Relaxed structures: amorphous Sn70In18Al6Ga6 oxide

A learned potential made each cell by melting and quenching, and DFT then relaxed it at 0 K.

A cell of the glass, with its volume free (Al2Ga2In6O63Sn24), relaxed in r2SCAN+rVV10:
97
Lattice="10.7188 0 0 0 10.7188 0 0 0 10.7188" pbc="T T T"
O 9.692 8.903 0.199
O 3.404 9.31 0.155
O 9.035 0.79 0.316
O 1.227 0.204 0.417
O 10.206 5.885 0.535
Sn 6.765 6.83 0.574
Ga 7.517 3.948 0.774
Sn 3.116 7.463 0.832
O 1.186 7.95 0.814
Sn 5.142 10.005 0.843
In 2.369 1.961 0.908
O 4.318 1.086 1
O 0.676 3.222 1.116
O 5.636 5.133 1.155
O 2.922 5.522 1.325
O 5.231 7.887 1.343
O 7.118 10.038 1.313
O 6.847 2.288 1.374
Sn 0.262 9.597 1.626
O 3.942 3.344 1.727
O 8.118 7.299 2.027
Sn 8.201 0.914 2.166
O 8.056 4.625 2.438
Sn 9.677 5.875 2.446
Sn 5.201 1.904 2.622
Al 0.306 3.026 2.782
O 4.606 9.995 2.813
Sn 4.211 5.054 2.893
O 3.09 7.379 2.921
O 9.348 10.031 2.884
O 1.628 1.877 2.999
O 9.554 2.075 3.147
O 10.512 7.695 3.167
O 1.563 9.844 3.209
O 0.1 4.629 3.485
O 6.839 1.038 3.724
O 5.664 3.637 3.679
Sn 4.855 8.25 3.688
O 5.59 6.316 3.785
Sn 8.571 8.326 3.827
O 4.024 1.586 4.187
Sn 1.589 8.046 4.206
O 6.696 8.97 4.298
Sn 7.169 4.769 4.375
O 8.597 6.28 4.421
Sn 2.157 0.685 4.526
O 3.277 4.51 4.531
Ga 9.551 2.082 5.055
O 3.462 8.486 5.137
O 8.675 3.69 5.294
O 1.096 6.53 5.485
Sn 6.903 10.669 5.498
O 0.521 1.491 5.552
In 4.687 2.904 5.693
O 8.75 0.584 5.772
O 8.771 8.602 5.843
O 0.949 9.21 5.774
In 9.947 5.358 5.883
O 6.176 4.388 6.152
Sn 2.268 4.972 6.16
O 2.935 0.552 6.342
O 0.607 4.013 6.515
O 5.718 1.206 6.563
O 3.179 3.385 7.007
In 2.424 8.326 6.996
In 10.084 9.995 6.972
O 6.472 9.478 7.1
O 3.237 6.375 7.181
O 8.484 5.903 7.308
In 1.676 1.974 7.479
Sn 7.692 7.825 7.524
O 6.085 6.655 7.73
Sn 4.917 0.063 8.03
Sn 6.991 4.696 8.048
O 0.776 0.184 8.209
O 3.79 9.185 8.244
O 7.575 2.855 8.332
Al 4.516 6.232 8.319
O 9.458 8.331 8.348
O 8.651 0.173 8.506
O 0.124 2.692 8.845
O 5.037 4.538 8.812
O 0.519 5.748 8.906
O 1.433 8.348 8.895
O 3.355 1.02 9.011
Sn 9.054 1.972 9.305
Sn 2.171 10.142 9.453
O 6.019 10.562 9.736
Sn 10.632 7.417 9.828
O 7.219 8.074 9.764
O 3.946 6.543 9.937
O 2.427 3.529 10.001
O 7.406 5.32 10.113
Sn 0.346 4.23 10.171
Sn 8.044 9.881 10.154
Sn 4.038 4.508 10.604
O 9.103 3.457 10.65

A cell of the glass, with its volume free (Al2Ga2In6O63Sn24), relaxed in r2SCAN+rVV10:
97
Lattice="10.6051 0 0 0 10.6051 0 0 0 10.6051" pbc="T T T"
O 1.635 8.044 0.003
O 5.68 0.735 0.188
O 0.155 2.36 0.172
O 8.632 3.834 0.337
O 3.795 2.575 0.406
Sn 1.206 4.302 0.395
O 9.157 7.811 0.366
O 3.004 5.421 0.486
O 8.455 0.746 0.691
O 10.592 5.765 0.729
O 6.752 9.174 0.709
O 5.977 3.811 0.854
Sn 3.19 7.389 1.092
O 1.897 0.734 1.187
Sn 10.498 0.712 1.445
Sn 6.412 7.194 1.353
Ga 0.162 7.911 1.355
O 4.087 9.32 1.382
Sn 4.108 4.131 1.598
Al 7.553 3.848 1.778
O 7.718 5.696 1.753
Sn 6.671 0.48 1.93
O 1.923 3.797 2.183
O 4.725 6.336 2.325
O 1.694 7.274 2.349
O 10.408 9.548 2.402
Sn 3.243 0.193 2.508
O 7.287 2.242 2.594
O 5.006 0.888 3.128
O 10.14 1.75 3.196
O 9.861 7.132 3.203
O 7.159 7.587 3.23
O 8.588 4.054 3.301
O 4.512 3.922 3.518
O 7.502 10.254 3.555
O 2.691 1.808 3.815
Sn 1.039 2.93 3.826
O 2.733 9.487 3.822
Sn 8.35 5.943 3.912
Sn 1.071 6.462 4
O 0.316 4.701 4.309
In 9.929 9.194 4.398
Sn 8.129 2.402 4.471
Sn 4.728 5.819 4.476
Sn 6.534 8.842 4.665
Sn 4.461 2.272 4.813
O 6.621 5.272 4.781
O 2.823 6.093 4.86
O 5.003 7.705 5.086
O 0.912 7.999 5.208
O 6.339 2.308 5.436
Ga 2.295 10.07 5.457
O 0.516 10.551 5.53
O 9.349 6.218 5.72
O 0.768 2.696 5.799
O 8.324 8.752 5.751
O 8.728 0.946 5.895
O 3.59 0.822 6.015
O 8.489 3.652 6.014
O 4.406 4.082 6.088
O 5.934 10.046 6.12
In 10.3 4.466 6.671
In 6.643 4.232 6.849
In 2.004 7.178 6.826
Sn 10.536 1.283 6.915
O 2.787 9.157 7.047
O 1.578 5.163 7.084
Sn 7.488 0.012 7.225
O 6.905 6.428 7.281
Sn 8.861 7.324 7.32
Sn 4.387 10.385 7.579
O 0.167 8.024 7.83
Sn 3.303 4.372 7.865
O 3.644 6.469 7.954
O 10.111 2.881 8.085
O 1.265 0.654 8.231
O 5.975 0.874 8.222
O 3.881 2.381 8.338
O 8.004 8.879 8.365
O 9.326 5.684 8.481
O 8.886 0.583 8.613
O 5.215 4.624 8.706
Sn 5.497 6.823 8.666
O 5.377 8.907 8.661
O 7.245 3.026 8.781
In 1.36 9.323 9.005
O 1.883 3.731 9.265
O 3.458 10.351 9.471
Sn 8.97 2.383 9.606
In 2.336 1.652 9.747
Sn 5.469 2.576 9.664
O 6.993 6.573 10.072
Sn 8.571 9.571 10.16
Sn 8.817 5.819 10.406
Al 4.963 9.606 10.362
O 10.5 10.052 10.406
O 4.81 7.518 10.559

A cell of the glass, with its volume free (Al2Ga2In6O63Sn24), relaxed in r2SCAN+rVV10:
97
Lattice="10.7496 0 0 0 10.7496 0 0 0 10.7496" pbc="T T T"
O 4.064 1.005 0.012
Sn 6.594 9.167 0.086
O 2.183 9.589 0.052
Ga 10.713 7.074 0.182
In 7.211 2.625 0.274
O 1.797 6.679 0.315
O 1.781 3.418 0.425
O 7.45 4.781 0.379
Sn 3.399 7.961 0.601
O 10.173 5.397 0.776
O 4.856 9.486 1.019
O 10.278 8.563 1.181
O 9.232 3.004 1.346
O 4.492 6.283 1.25
O 10.374 0.493 1.41
Sn 2.595 5.094 1.364
O 3.918 3.571 1.685
O 7.468 9.503 1.829
O 7.292 1.327 1.919
In 1.551 10.242 1.878
Sn 8.678 4.882 2.06
O 2.645 8.32 2.394
O 7.96 6.706 2.536
O 2.427 1.241 2.818
Sn 9.149 1.472 2.822
Sn 8.982 8.555 2.764
In 5.793 10.552 2.811
Al 3.646 2.481 3.018
O 6.702 4.311 2.957
O 1.562 5.261 2.989
O 5.615 8.067 3.309
O 5.209 1.847 3.442
Sn 6.085 6.169 3.478
O 9.235 10.436 3.782
O 9.426 4.74 3.942
O 10.406 7.571 3.872
O 1.238 9.993 3.868
O 10.743 2.142 3.959
O 4.12 6.028 4.033
Sn 3.76 8.08 4.024
Al 6.499 2.896 4.079
O 4.111 10.027 4.162
O 8.177 2.408 4.403
O 3.04 3.276 4.502
O 8.046 8.36 4.628
Sn 1.588 1.071 4.719
O 6.57 0.08 4.806
Sn 2.363 5.244 4.789
In 8.905 6.484 5.058
O 2.244 7.439 5.196
Sn 0.653 8.645 5.221
O 6.871 5.981 5.292
Ga 8.141 10.05 5.268
Sn 9.982 3.357 5.459
O 5.821 3.429 5.664
O 3.394 1.057 5.806
O 0.633 4.964 5.807
Sn 4.956 10.539 5.95
O 0.625 10.431 6.154
O 1.126 2.314 6.326
Sn 4.034 2.854 6.403
O 3.464 4.842 6.483
O 10.117 7.732 6.594
O 4.739 8.67 6.557
O 9.063 5.015 6.714
O 9.435 1.922 6.91
In 6.845 4.867 7.026
O 8.151 10.277 7.109
O 5.616 1.213 7.249
Sn 10.707 5.937 7.611
O 7.448 7.534 7.607
Sn 7.604 1.507 7.745
Sn 0.597 0.939 7.752
O 1.779 6.724 7.842
O 2.478 0.378 8.231
Sn 5.555 7.858 8.213
Sn 9.005 8.63 8.166
O 3.324 3.08 8.334
O 7.36 3.371 8.324
Sn 2.7 5.077 8.322
O 5.366 5.779 8.323
O 0.695 4.42 8.715
O 10.459 10.009 8.7
O 5.706 9.839 9.088
O 9.967 7.074 9.184
O 3.795 8.158 9.345
Sn 3.635 10.276 9.517
O 10.744 1.679 9.569
O 7.993 1.129 9.75
O 8.402 9.267 10.016
O 3.547 5.004 10.116
O 5.498 3.385 10.229
O 6.32 7.325 10.176
Sn 9.67 0.094 10.358
Sn 3.59 2.832 10.393
Sn 5.656 5.415 10.419
In 10.633 3.577 10.468

A cell of the glass, with its volume free (Al2Ga2In6O63Sn24), relaxed in r2SCAN+rVV10:
97
Lattice="10.7611 0 0 0 10.7611 0 0 0 10.7611" pbc="T T T"
O 3.137 1.825 0.118
O 5.854 0.03 0.191
O 6.32 5.427 0.21
O 1.076 9.779 0.235
O 9.164 4.548 0.559
Sn 10.264 2.8 0.71
O 1.156 3.861 0.71
O 0.06 7.471 0.787
O 9.489 10.663 0.751
O 3.297 7.174 0.933
In 1.628 5.89 0.994
In 2.999 9.266 1.012
O 3.516 4.5 1.062
O 6.061 2.529 1.216
In 7.577 0.656 1.28
Sn 4.817 5.945 1.405
Sn 9.181 6.357 1.675
O 0.926 1.514 1.803
Sn 2.509 2.868 1.78
Sn 10.641 9.308 1.851
O 0.07 5.489 2.473
O 5.869 7.208 2.521
O 9.453 2.658 2.642
O 9.047 8.221 2.57
O 4.132 10.03 2.641
O 1.694 9.101 2.787
Al 5.555 2.964 2.864
O 8.026 5.367 3.047
O 7.179 10.261 3.012
O 5.309 4.727 3.112
O 3.885 2.37 3.183
Sn 5.686 8.983 3.388
O 2.59 5.796 3.508
O 10.015 10.466 3.475
Sn 0.074 1.549 3.636
O 6.918 2.464 3.768
O 1.42 3.269 3.936
Ga 6.737 6.177 4.145
Sn 8.426 3.613 4.183
Sn 0.79 5.469 4.353
Sn 8.561 9.374 4.363
Sn 2.828 9.819 4.379
O 1.685 0.727 4.487
Ga 3.987 5.191 4.459
O 10.691 7.291 4.545
O 7.13 7.986 4.614
O 4.444 8.737 4.919
Sn 2.854 2.261 5.145
O 9.56 1.893 5.193
O 9.974 4.506 5.228
O 5.231 6.224 5.244
O 4.004 0.645 5.531
O 7.457 4.863 5.602
O 3.782 3.899 5.76
O 7.241 10.359 5.901
O 1.945 9.181 6.085
O 9.582 9.178 6.116
O 1.444 5.967 6.282
Sn 0.408 7.838 6.36
O 6.223 2.403 6.588
Sn 5.617 0.575 6.847
In 5.169 7.614 6.752
O 1.568 2.317 6.876
Sn 10.35 2.014 7.003
Sn 8.901 5.068 6.984
In 5.214 3.892 7.521
O 9.781 6.734 7.56
O 7.158 7.872 7.649
O 4.722 9.585 7.596
Sn 8.216 9.647 7.589
O 3.349 7.42 7.832
O 9.777 3.591 7.928
O 9.528 0.54 7.987
In 2.368 5.653 8.134
O 5.353 5.853 8.097
Sn 2.713 9.29 8.106
O 0.881 8.346 8.312
O 1.575 0.163 8.471
O 4.231 1.335 8.478
O 3.197 3.839 8.608
O 6.729 10.646 8.552
O 7.813 5.039 8.709
Sn 2.322 2.037 8.881
O 9.352 9.124 9.232
O 6.059 3.077 9.343
Sn 6.793 6.708 9.327
Sn 10.304 7.309 9.51
Al 5.464 9.663 9.508
O 0.991 5.908 9.665
Sn 10.6 10.701 9.683
O 0.381 1.949 9.758
O 3.678 9.703 9.887
O 5.835 8.127 10.216
Sn 5.049 1.738 10.349
Sn 7.518 3.873 10.389
O 8.54 6.938 10.51
O 8.479 2.119 10.721

A cell of the glass, with its volume free (Al2Ga2In6O63Sn24), relaxed in r2SCAN+rVV10:
97
Lattice="10.6254 0 0 0 10.6254 0 0 0 10.6254" pbc="T T T"
Sn 0.852 3.447 0.221
O 5.511 9.405 0.155
O 8.376 9.204 0.33
O 6.674 1.149 0.51
O 9.497 2.014 0.534
O 3.563 7.673 0.633
O 1.431 1.579 0.731
O 0.152 7.347 0.76
Sn 9.771 0.148 1.226
Sn 2.967 5.856 1.232
Sn 7.427 7.33 1.214
O 3.336 10.614 1.154
O 4.917 2.73 1.343
Al 8.487 4.025 1.369
O 10.22 4.416 1.402
O 2.206 3.843 1.741
Sn 4.376 9.101 1.942
In 3.081 1.918 2.067
O 7.778 5.524 2.078
Sn 6.376 1.667 2.537
O 4.396 5.46 2.508
O 6.048 8.124 2.473
O 0.313 9.74 2.553
O 7.916 2.995 2.664
O 1.687 6.366 2.685
Sn 10.57 7.598 2.653
O 8.36 0.384 2.758
O 8.553 7.959 2.852
Sn 0.855 4.586 3.171
O 5.338 10.591 3.231
O 3.084 8.745 3.44
O 0.213 2.725 3.568
O 10.042 5.835 3.714
O 2.302 0.993 3.823
O 4.635 2.38 3.769
In 7.16 9.334 3.915
Sn 8.082 5.548 4.141
Sn 9.024 2.031 4.186
Sn 4.448 4.4 4.197
O 2.346 3.881 4.371
Sn 1.221 9.918 4.398
O 6.314 4.962 4.52
O 0.439 8.068 4.524
O 7.111 1.564 4.605
Al 1.437 2.364 4.949
Sn 4.059 0.732 5.017
O 10.463 0.761 5.024
O 8.871 3.904 5.108
In 3.727 7.758 5.187
O 5.785 8.215 5.325
O 4.009 5.742 5.621
O 8.514 6.879 5.634
O 2.874 9.821 5.747
O 8.028 9.609 5.798
O 2.792 1.878 6.08
O 5.277 3.382 6.35
O 5.394 0.375 6.367
O 0.561 2.925 6.428
Sn 10.424 7.487 6.41
O 0.398 9.444 6.544
Sn 6.582 1.925 6.564
O 2.132 7.503 6.576
Ga 9.766 4.083 6.741
O 8.574 1.934 6.847
Sn 7.172 7.996 6.781
In 9.453 0.034 6.93
O 0.142 5.634 7.003
Sn 4.739 5.028 7.368
Ga 2.039 9.23 7.501
O 6.505 6.186 7.559
Sn 2.045 2.443 7.842
O 2.879 4.25 7.756
O 8.993 8.161 7.878
O 8.52 4.203 8.123
O 1.467 0.511 8.231
In 1.876 6.029 8.255
O 3.944 6.613 8.409
O 6.278 8.909 8.399
O 6.469 1.535 8.648
O 0.856 7.84 8.617
O 8.78 0.24 8.938
O 0.382 3.068 8.982
O 3.248 9.358 8.964
O 5.498 4.238 9.101
In 8.789 2.371 9.173
Sn 7.275 5.376 9.265
O 3.449 1.884 9.45
Sn 4.733 8.008 9.539
Sn 7.005 10.304 9.733
Sn 9.929 8.166 9.8
Sn 5.339 2.482 10.042
Sn 2.217 0.141 10.094
O 1.946 5.183 10.247
O 8.595 6.602 10.197
O 6.061 6.662 10.444
O 0.322 9.929 10.42
O 7.608 3.776 10.505

A cell of the glass, with its volume free (Al2Ga3In7O66Sn24), relaxed in r2SCAN+rVV10:
102
Lattice="10.9367 0 0 0 10.9367 0 0 0 10.9367" pbc="T T T"
Sn 8.355 1.843 0.107
In 8.667 7.038 0.103
O 5.751 7.876 0.159
O 0.756 3.231 0.296
In 5.26 2.675 0.44
Sn 2.648 4.564 0.576
O 9.882 0.658 0.652
O 10.239 5.789 0.654
O 9.984 8.551 0.741
O 3.842 6.214 0.799
Sn 0.84 1.292 1.206
O 6.63 1.31 1.19
Sn 0.693 7.235 1.217
Sn 4.157 8.207 1.333
O 3.37 2.85 1.376
O 8.754 3.353 1.443
O 6.012 4.41 1.444
O 4.907 10.17 1.483
Ga 10.586 4.244 1.756
O 2.328 8.562 1.759
O 7.359 9.362 1.828
O 1.409 5.316 1.954
O 7.657 6.513 2.018
Sn 9.333 9.857 2.044
O 2.304 0.731 2.58
Sn 7.667 4.567 2.63
O 0.131 2.515 2.7
Sn 6.385 0.078 2.808
O 10.923 10.781 2.861
O 8.411 0.584 2.951
O 5.05 7.651 3.032
O 0.241 8.007 2.967
O 9.646 4.886 3.316
Sn 7.054 7.886 3.348
Sn 3.462 2.117 3.38
In 1.721 9.707 3.372
O 5.208 1.317 3.76
O 3.729 3.996 3.825
O 8.872 8.708 3.942
Sn 10.031 1.309 4.003
O 6.927 4.168 4.407
O 3.516 9.703 4.426
O 6.523 9.747 4.438
O 2.244 6.899 4.765
Al 10.165 4.385 4.937
In 0.124 7.397 4.87
O 0.958 3.9 4.977
In 4.337 7.741 5.004
O 9.355 2.817 5.131
Sn 2.686 5.027 5.07
O 6.611 7.001 5.111
O 0.692 9.342 5.209
Al 8.117 9.691 5.257
O 9.017 0.232 5.43
O 2.927 1.586 5.353
O 10.003 5.933 5.78
O 0.335 0.994 5.853
Sn 6.366 5.137 6.025
O 4.421 5.838 5.981
Sn 3.657 10.724 6.096
Sn 1.495 2.491 6.543
O 8.474 8.829 6.731
O 4.487 8.938 6.708
Sn 9.118 1.669 6.928
O 2.484 4.243 6.932
Sn 0.279 10.034 6.975
O 7.757 3.053 7.344
O 7.394 0.493 7.435
O 10.657 3.079 7.404
O 5.293 3.893 7.416
O 7.634 5.569 7.527
In 9.214 6.913 7.537
O 4.343 0.813 7.616
O 0.166 8.079 7.554
O 2.166 10.406 7.553
In 6.008 1.962 8.041
O 2.835 6.907 8.029
O 9.902 0.053 8.136
Sn 3.781 5.014 8.265
O 1.883 2.142 8.544
Sn 4.411 8.195 8.541
Sn 8.096 9.829 8.493
O 10.635 5.645 8.679
Ga 1.094 6.929 8.787
O 6.131 9.322 8.844
Ga 7.89 4.171 8.893
O 5.195 6.391 8.89
Sn 2.918 0.49 9.241
Sn 0.299 3.746 9.246
O 8.686 8.064 9.247
O 2.04 4.819 9.571
O 9.35 3.112 9.673
O 6.855 2.78 9.867
O 3.775 9.526 9.896
O 4.723 1.074 10.077
O 4.417 4.231 10.149
O 7.535 5.464 10.245
O 7.682 10.898 10.215
O 1.519 7.52 10.419
Sn 5.758 10.281 10.594
O 1.666 0.268 10.717
Sn 5.667 5.809 10.869
